Relaxed structures from a DFT study of the etch step (*NH)2(*O)SiF + HF(g) → (*NH)(*O)SiF2 + *NH2 (HF breaking the Si-N back bond) on amorphous Si2N2O with 1.7 NH2, 3.4 OH and 3.4 NH per nm²

They can include metastable forms, forms that only their symmetry keeps from distorting, and reference structures, such as a clean host or a free molecule. Many lattices were held, and may come from another functional. Learned potentials proposed many of the starting structures, and made any amorphous part.

A slab (2 F, 24 H, 38 N, 17 O and 35 Si atoms), relaxed in r2SCAN+rVV10 with the first 43 atoms held:
116
Lattice="10.922 0 0 0.0679 10.7905 0 0 0 25" pbc="T T F"
H 0.708 9.594 6
H 10.115 7.177 6.79
N 0.896 10.101 6.853
H 7.609 5.787 6.981
H 4.85 7.588 7.139
H 3.106 3.447 7.18
H 0.412 4.178 7.151
H 6.426 8.573 7.28
H 3.903 5.499 7.486
H 7.761 3.693 7.649
O 9.733 1.228 7.785
H 4.053 0.94 7.923
N 7.094 8.241 7.956
Si 10.594 10.637 7.956
N 2.712 3.195 8.079
Si 4.576 6.609 8.206
Si 7.427 6.565 8.23
Si 10.137 7.73 8.165
N 9.49 9.339 8.226
N 7.232 0.273 8.261
Si 1.631 9.395 8.302
H 3.095 9.39 8.338
N 7.762 3.069 8.437
Si 1.142 3.917 8.402
H 6.286 0.528 8.525
Si 8.35 1.501 8.583
N 0.922 7.84 8.628
Si 3.59 1.934 8.909
Si 7.85 9.495 8.861
N 6.018 6.035 9.082
N 8.939 6.819 9.06
N 0.775 10.541 9.269
N 3.588 7.161 9.469
O 0.424 2.97 9.571
N 1.164 5.246 9.554
Si 1.85 6.815 9.665
O 4.874 2.335 9.835
O 2.588 1.441 10.069
Si 8.107 3.356 10.133
N 8.503 1.684 10.305
N 9.365 4.446 10.44
Si 9.002 6.091 10.548
Si 0.161 4.258 10.594
Si 1.464 0.431 10.612
N 7.655 9.663 10.613
Si 6.157 5.461 10.718
N 6.688 3.83 10.953
Si 3.836 7.169 11.189
Si 7.774 0.54 11.259
Si 5.572 2.564 11.285
N 7.507 6.329 11.349
O 10.333 6.601 11.305
O 2.446 10.012 11.27
N 2.103 7.238 11.351
O 4.79 5.877 11.491
N 0.453 1.025 11.905
N 6.274 1.114 11.966
Si 1.803 8.758 12.072
N 0.136 9.084 12.104
O 4.401 8.357 12.153
O 4.58 3.36 12.269
N 0.391 4.01 12.342
Si 7.96 9.221 12.324
N 8.811 10.731 12.535
Si 10.41 7.62 12.581
Si 10.475 10.6 12.699
Si 0.833 2.417 12.881
Si 7.945 6.437 12.991
N 8.807 7.914 12.97
Si 5.917 0.193 13.45
N 2.448 2.282 13.353
N 6.633 9.35 13.419
Si 3.72 3.371 13.609
Si 10.654 5.039 13.715
N 8.899 5.166 13.691
N 0.335 6.695 13.737
N 2.324 8.627 13.721
Si 3.989 8.995 13.655
N 4.29 10.707 13.711
O 3.394 4.872 14.148
N 6.79 6.469 14.223
O 10.906 2.13 14.271
O 10.723 10.445 14.33
Si 3.246 1.149 14.417
O 6.619 1.007 14.694
Si 6.456 8.12 14.708
O 6.72 3.74 14.838
Si 1.402 7.598 14.763
N 4.391 2.408 14.861
Si 7.635 5.079 14.924
N 4.798 8.315 14.983
Si 0.34 0.862 15.238
N 0.283 4.524 15.237
Si 6.021 2.363 15.374
N 2.023 0.655 15.504
H 10.832 9.028 15.539
H 0.131 3.623 15.649
H 4.282 7.702 15.597
Si 3.286 5.262 15.71
N 2.381 6.671 15.847
H 0.529 5.237 15.905
O 0.553 8.406 15.911
O 7.395 8.452 16.004
H 2.301 10.707 16.168
F 4.744 5.49 16.318
H 7.749 7.654 16.427
N 8.179 5.365 16.518
H 9.182 5.466 16.614
H 9.566 0.862 16.677
O 10.524 0.963 16.675
F 2.729 4.133 16.67
H 2.225 7 16.795
N 6.331 2.236 17.047
H 7.835 4.743 17.238
H 6.308 1.307 17.445
H 5.855 2.88 17.666

A slab (2 F, 24 H, 38 N, 17 O and 35 Si atoms), relaxed in r2SCAN+rVV10 with the first 43 atoms held:
116
Lattice="10.922 0 0 0.0679 10.7905 0 0 0 25" pbc="T T F"
H 0.708 9.594 6
H 10.115 7.177 6.79
N 0.896 10.101 6.853
H 7.609 5.787 6.981
H 4.85 7.588 7.139
H 3.106 3.447 7.18
H 0.412 4.178 7.151
H 6.426 8.573 7.28
H 3.903 5.499 7.486
H 7.761 3.693 7.649
O 9.733 1.228 7.785
H 4.053 0.94 7.923
N 7.094 8.241 7.956
Si 10.594 10.637 7.956
N 2.712 3.195 8.079
Si 4.576 6.609 8.206
Si 7.427 6.565 8.23
Si 10.137 7.73 8.165
N 9.49 9.339 8.226
N 7.232 0.273 8.261
Si 1.631 9.395 8.302
H 3.095 9.39 8.338
N 7.762 3.069 8.437
Si 1.142 3.917 8.402
H 6.286 0.528 8.525
Si 8.35 1.501 8.583
N 0.922 7.84 8.628
Si 3.59 1.934 8.909
Si 7.85 9.495 8.861
N 6.018 6.035 9.082
N 8.939 6.819 9.06
N 0.775 10.541 9.269
N 3.588 7.161 9.469
O 0.424 2.97 9.571
N 1.164 5.246 9.554
Si 1.85 6.815 9.665
O 4.874 2.335 9.835
O 2.588 1.441 10.069
Si 8.107 3.356 10.133
N 8.503 1.684 10.305
N 9.365 4.446 10.44
Si 9.002 6.091 10.548
Si 0.161 4.258 10.594
Si 1.457 0.441 10.607
N 7.646 9.66 10.614
Si 6.161 5.464 10.727
N 6.687 3.828 10.956
Si 3.836 7.18 11.188
Si 7.761 0.54 11.257
Si 5.562 2.57 11.292
O 10.338 6.601 11.294
N 2.105 7.256 11.348
O 2.45 10.037 11.272
N 7.522 6.308 11.38
O 4.797 5.893 11.497
N 0.427 1.041 11.882
N 6.266 1.118 11.979
O 4.394 8.375 12.143
Si 1.806 8.78 12.066
N 0.133 9.103 12.063
O 4.578 3.384 12.279
N 0.416 4.018 12.325
Si 7.953 9.214 12.329
N 8.796 10.731 12.535
Si 10.417 7.641 12.551
Si 10.463 10.608 12.668
Si 0.825 2.413 12.869
Si 7.988 6.409 13.022
N 8.817 7.911 12.968
N 2.444 2.232 13.318
N 6.638 9.344 13.437
Si 5.933 0.192 13.473
Si 3.671 3.376 13.592
Si 10.74 5.08 13.701
N 0.365 6.746 13.703
N 2.313 8.685 13.717
Si 3.993 8.979 13.664
N 8.985 5.163 13.756
N 4.317 10.688 13.759
O 3.178 4.819 14.126
O 10.908 2.136 14.276
N 6.835 6.431 14.256
O 10.729 10.453 14.293
Si 3.25 1.135 14.404
O 6.622 1.04 14.711
Si 6.452 8.088 14.714
N 4.377 2.424 14.836
Si 1.374 7.686 14.772
O 6.839 3.723 14.946
Si 7.731 5.093 15.001
N 4.782 8.22 14.959
Si 0.343 0.848 15.224
N 0.594 4.567 15.152
Si 5.988 2.399 15.359
Si 2.217 5.036 15.443
H 4.261 7.478 15.423
N 2.026 0.672 15.509
H 0.344 3.649 15.489
H 10.761 9.075 15.513
N 2.346 6.688 15.781
O 0.498 8.481 15.9
O 7.39 8.454 16
H 2.3 10.739 16.191
H 7.84 7.678 16.375
N 8.344 5.458 16.536
H 9.596 0.564 16.644
O 10.5 0.894 16.652
F 2.729 4.182 16.675
H 9.343 5.452 16.686
H 2.196 6.923 16.758
N 6.013 2.353 17.101
H 7.797 5.234 17.36
H 5.233 1.844 17.505
H 6.866 2.004 17.527
H 5.889 3.849 17.598
F 5.904 4.802 17.858

A slab (2 F, 24 H, 38 N, 17 O and 35 Si atoms), relaxed in r2SCAN+rVV10 with the first 43 atoms held:
116
Lattice="10.922 0 0 0.0679 10.7905 0 0 0 25" pbc="T T F"
H 0.708 9.594 6
H 10.115 7.177 6.79
N 0.896 10.101 6.853
H 7.609 5.787 6.981
H 4.85 7.588 7.139
H 3.106 3.447 7.18
H 0.412 4.178 7.151
H 6.426 8.573 7.28
H 3.903 5.499 7.486
H 7.761 3.693 7.649
O 9.733 1.228 7.785
H 4.053 0.94 7.923
N 7.094 8.241 7.956
Si 10.594 10.637 7.956
N 2.712 3.195 8.079
Si 4.576 6.609 8.206
Si 7.427 6.565 8.23
Si 10.137 7.73 8.165
N 9.49 9.339 8.226
N 7.232 0.273 8.261
Si 1.631 9.395 8.302
H 3.095 9.39 8.338
N 7.762 3.069 8.437
Si 1.142 3.917 8.402
H 6.286 0.528 8.525
Si 8.35 1.501 8.583
N 0.922 7.84 8.628
Si 3.59 1.934 8.909
Si 7.85 9.495 8.861
N 6.018 6.035 9.082
N 8.939 6.819 9.06
N 0.775 10.541 9.269
N 3.588 7.161 9.469
O 0.424 2.97 9.571
N 1.164 5.246 9.554
Si 1.85 6.815 9.665
O 4.874 2.335 9.835
O 2.588 1.441 10.069
Si 8.107 3.356 10.133
N 8.503 1.684 10.305
N 9.365 4.446 10.44
Si 9.002 6.091 10.548
Si 0.161 4.258 10.594
Si 1.457 0.441 10.605
N 7.646 9.659 10.611
Si 6.164 5.466 10.731
N 6.688 3.829 10.954
Si 3.835 7.177 11.187
Si 7.759 0.54 11.254
Si 5.565 2.569 11.289
O 10.339 6.6 11.295
N 2.102 7.253 11.347
O 2.451 10.036 11.265
N 7.526 6.308 11.392
O 4.798 5.894 11.499
N 0.426 1.043 11.879
N 6.262 1.113 11.969
O 4.391 8.376 12.135
Si 1.806 8.781 12.059
N 0.135 9.107 12.061
O 4.571 3.379 12.263
N 0.415 4.019 12.333
Si 7.953 9.214 12.323
Si 10.42 7.645 12.547
N 8.795 10.73 12.53
Si 10.46 10.611 12.668
Si 0.831 2.409 12.866
Si 8 6.421 13.038
N 8.824 7.92 12.968
N 2.444 2.23 13.324
N 6.631 9.338 13.422
Si 5.923 0.186 13.46
Si 3.691 3.355 13.591
Si 10.729 5.084 13.697
N 0.355 6.746 13.709
N 2.31 8.68 13.707
Si 3.987 8.979 13.655
N 4.308 10.682 13.748
N 8.978 5.165 13.777
O 3.2 4.814 14.105
O 10.915 2.149 14.279
N 6.861 6.463 14.284
O 10.724 10.469 14.291
Si 3.25 1.128 14.416
O 6.625 1.007 14.697
Si 6.444 8.11 14.712
N 4.384 2.401 14.833
O 6.717 3.732 14.776
Si 1.369 7.697 14.768
N 4.771 8.213 14.948
Si 7.662 5.045 14.98
Si 0.34 0.856 15.232
N 0.607 4.569 15.17
Si 6.013 2.373 15.35
H 0.427 3.592 15.383
Si 2.262 5.046 15.42
H 4.245 7.481 15.419
N 2.021 0.667 15.514
H 10.756 9.088 15.523
N 2.336 6.692 15.78
O 0.507 8.501 15.892
O 7.354 8.561 15.994
H 2.301 10.775 16.234
H 0.038 5.296 16.516
N 8.055 5.149 16.614
H 7.658 7.844 16.561
H 9.557 0.833 16.662
O 10.514 0.932 16.661
F 2.776 4.201 16.656
H 2.093 6.884 16.75
H 8.912 5.58 16.947
N 6.316 2.274 17.027
H 7.827 4.338 17.177
H 6.354 1.344 17.422
F 10.744 5.738 17.36
H 5.787 2.877 17.643

A slab (2 F, 24 H, 38 N, 17 O and 35 Si atoms), relaxed in r2SCAN+rVV10 with the first 43 atoms held:
116
Lattice="10.922 0 0 0.0679 10.7905 0 0 0 25" pbc="T T F"
H 0.708 9.594 6
H 10.115 7.177 6.79
N 0.896 10.101 6.853
H 7.609 5.787 6.981
H 4.85 7.588 7.139
H 3.106 3.447 7.18
H 0.412 4.178 7.151
H 6.426 8.573 7.28
H 3.903 5.499 7.486
H 7.761 3.693 7.649
O 9.733 1.228 7.785
H 4.053 0.94 7.923
N 7.094 8.241 7.956
Si 10.594 10.637 7.956
N 2.712 3.195 8.079
Si 4.576 6.609 8.206
Si 7.427 6.565 8.23
Si 10.137 7.73 8.165
N 9.49 9.339 8.226
N 7.232 0.273 8.261
Si 1.631 9.395 8.302
H 3.095 9.39 8.338
N 7.762 3.069 8.437
Si 1.142 3.917 8.402
H 6.286 0.528 8.525
Si 8.35 1.501 8.583
N 0.922 7.84 8.628
Si 3.59 1.934 8.909
Si 7.85 9.495 8.861
N 6.018 6.035 9.082
N 8.939 6.819 9.06
N 0.775 10.541 9.269
N 3.588 7.161 9.469
O 0.424 2.97 9.571
N 1.164 5.246 9.554
Si 1.85 6.815 9.665
O 4.874 2.335 9.835
O 2.588 1.441 10.069
Si 8.107 3.356 10.133
N 8.503 1.684 10.305
N 9.365 4.446 10.44
Si 9.002 6.091 10.548
Si 0.161 4.258 10.594
Si 1.452 0.449 10.604
N 7.638 9.658 10.609
Si 6.162 5.465 10.73
N 6.688 3.828 10.955
Si 3.834 7.176 11.185
Si 7.754 0.54 11.251
Si 5.565 2.567 11.286
O 10.332 6.583 11.325
N 2.101 7.251 11.349
O 2.446 10.043 11.266
N 7.523 6.307 11.387
O 4.797 5.893 11.5
N 0.406 1.053 11.858
N 6.259 1.114 11.97
Si 1.794 8.785 12.047
N 0.123 9.101 12.022
O 4.389 8.379 12.128
O 4.562 3.374 12.252
N 0.41 4.018 12.344
Si 7.948 9.219 12.324
N 8.788 10.733 12.526
Si 10.412 7.656 12.56
Si 10.456 10.609 12.645
Si 0.814 2.395 12.877
Si 7.991 6.427 13.032
N 8.814 7.923 12.969
N 2.435 2.196 13.307
N 6.628 9.341 13.425
Si 5.921 0.187 13.461
Si 3.672 3.326 13.569
Si 3.984 8.984 13.643
Si 10.715 5.094 13.689
N 0.341 6.767 13.742
N 2.303 8.698 13.698
N 4.309 10.68 13.748
N 8.967 5.171 13.776
O 3.15 4.776 14.072
O 10.752 10.446 14.235
O 10.93 2.134 14.305
N 6.845 6.462 14.273
Si 3.234 1.112 14.418
O 6.617 1.007 14.704
O 6.695 3.725 14.728
Si 6.431 8.108 14.705
N 4.365 2.395 14.826
Si 1.394 7.716 14.769
N 4.756 8.206 14.936
Si 7.635 5.035 14.96
Si 0.33 0.791 15.224
N 0.564 4.592 15.195
Si 5.994 2.378 15.335
H 4.242 7.433 15.35
H 0.356 3.622 15.424
Si 2.248 5.018 15.402
N 2.017 0.644 15.521
N 2.374 6.66 15.729
O 0.645 8.62 15.91
O 7.325 8.541 16.008
H 2.298 10.718 16.208
H 10.901 5.502 16.292
H 0.115 8.07 16.504
H 9.557 0.573 16.617
O 10.474 0.866 16.64
F 2.756 4.178 16.645
N 7.994 5.108 16.605
H 7.598 7.805 16.566
H 2.301 6.906 16.71
H 8.834 5.559 16.948
N 6.283 2.322 17.019
F 10.6 6.166 16.996
H 7.76 4.282 17.144
H 6.397 1.401 17.421
H 5.681 2.875 17.615

A slab (2 F, 24 H, 38 N, 17 O and 35 Si atoms), relaxed in r2SCAN+rVV10 with the first 43 atoms held:
116
Lattice="10.922 0 0 0.0679 10.7905 0 0 0 25" pbc="T T F"
H 0.708 9.594 6
H 10.115 7.177 6.79
N 0.896 10.101 6.853
H 7.609 5.787 6.981
H 4.85 7.588 7.139
H 3.106 3.447 7.18
H 0.412 4.178 7.151
H 6.426 8.573 7.28
H 3.903 5.499 7.486
H 7.761 3.693 7.649
O 9.733 1.228 7.785
H 4.053 0.94 7.923
N 7.094 8.241 7.956
Si 10.594 10.637 7.956
N 2.712 3.195 8.079
Si 4.576 6.609 8.206
Si 7.427 6.565 8.23
Si 10.137 7.73 8.165
N 9.49 9.339 8.226
N 7.232 0.273 8.261
Si 1.631 9.395 8.302
H 3.095 9.39 8.338
N 7.762 3.069 8.437
Si 1.142 3.917 8.402
H 6.286 0.528 8.525
Si 8.35 1.501 8.583
N 0.922 7.84 8.628
Si 3.59 1.934 8.909
Si 7.85 9.495 8.861
N 6.018 6.035 9.082
N 8.939 6.819 9.06
N 0.775 10.541 9.269
N 3.588 7.161 9.469
O 0.424 2.97 9.571
N 1.164 5.246 9.554
Si 1.85 6.815 9.665
O 4.874 2.335 9.835
O 2.588 1.441 10.069
Si 8.107 3.356 10.133
N 8.503 1.684 10.305
N 9.365 4.446 10.44
Si 9.002 6.091 10.548
Si 0.161 4.258 10.594
Si 1.457 0.441 10.605
N 7.646 9.658 10.612
Si 6.164 5.467 10.731
N 6.688 3.829 10.955
Si 3.836 7.177 11.186
Si 7.759 0.54 11.254
Si 5.565 2.569 11.288
O 10.339 6.6 11.296
N 2.103 7.253 11.348
O 2.451 10.036 11.266
N 7.526 6.308 11.392
O 4.799 5.894 11.5
N 0.426 1.043 11.879
N 6.263 1.113 11.97
O 4.391 8.377 12.136
Si 1.806 8.781 12.059
N 0.135 9.107 12.06
O 4.571 3.378 12.264
N 0.415 4.02 12.333
Si 7.953 9.214 12.324
Si 10.42 7.645 12.548
N 8.795 10.731 12.531
Si 10.461 10.611 12.667
Si 0.829 2.409 12.867
Si 8 6.422 13.038
N 8.824 7.92 12.97
N 2.443 2.232 13.326
N 6.632 9.339 13.424
Si 5.924 0.187 13.461
Si 3.691 3.356 13.591
Si 10.73 5.086 13.699
N 0.356 6.748 13.71
N 2.309 8.681 13.708
Si 3.987 8.98 13.655
N 4.308 10.684 13.748
N 8.979 5.166 13.776
O 3.201 4.816 14.104
O 10.912 2.149 14.279
N 6.862 6.464 14.285
O 10.726 10.468 14.289
Si 3.249 1.129 14.416
O 6.625 1.009 14.698
Si 6.443 8.11 14.712
N 4.384 2.403 14.833
O 6.717 3.736 14.783
Si 1.369 7.699 14.769
N 4.77 8.214 14.947
Si 7.664 5.047 14.981
Si 0.339 0.854 15.232
N 0.608 4.57 15.171
Si 6.011 2.374 15.353
H 0.43 3.593 15.383
Si 2.264 5.048 15.419
H 4.243 7.481 15.416
N 2.02 0.668 15.514
H 10.749 9.083 15.53
N 2.336 6.694 15.781
O 0.507 8.501 15.895
O 7.353 8.56 15.996
H 2.299 10.77 16.229
H 0.047 5.279 16.539
N 8.067 5.156 16.612
H 7.653 7.837 16.559
H 9.552 0.825 16.656
O 10.51 0.927 16.659
F 2.779 4.201 16.654
H 2.091 6.883 16.751
H 8.925 5.589 16.94
N 6.311 2.278 17.031
H 7.841 4.351 17.185
H 6.345 1.349 17.429
F 10.763 5.704 17.393
H 5.781 2.884 17.642
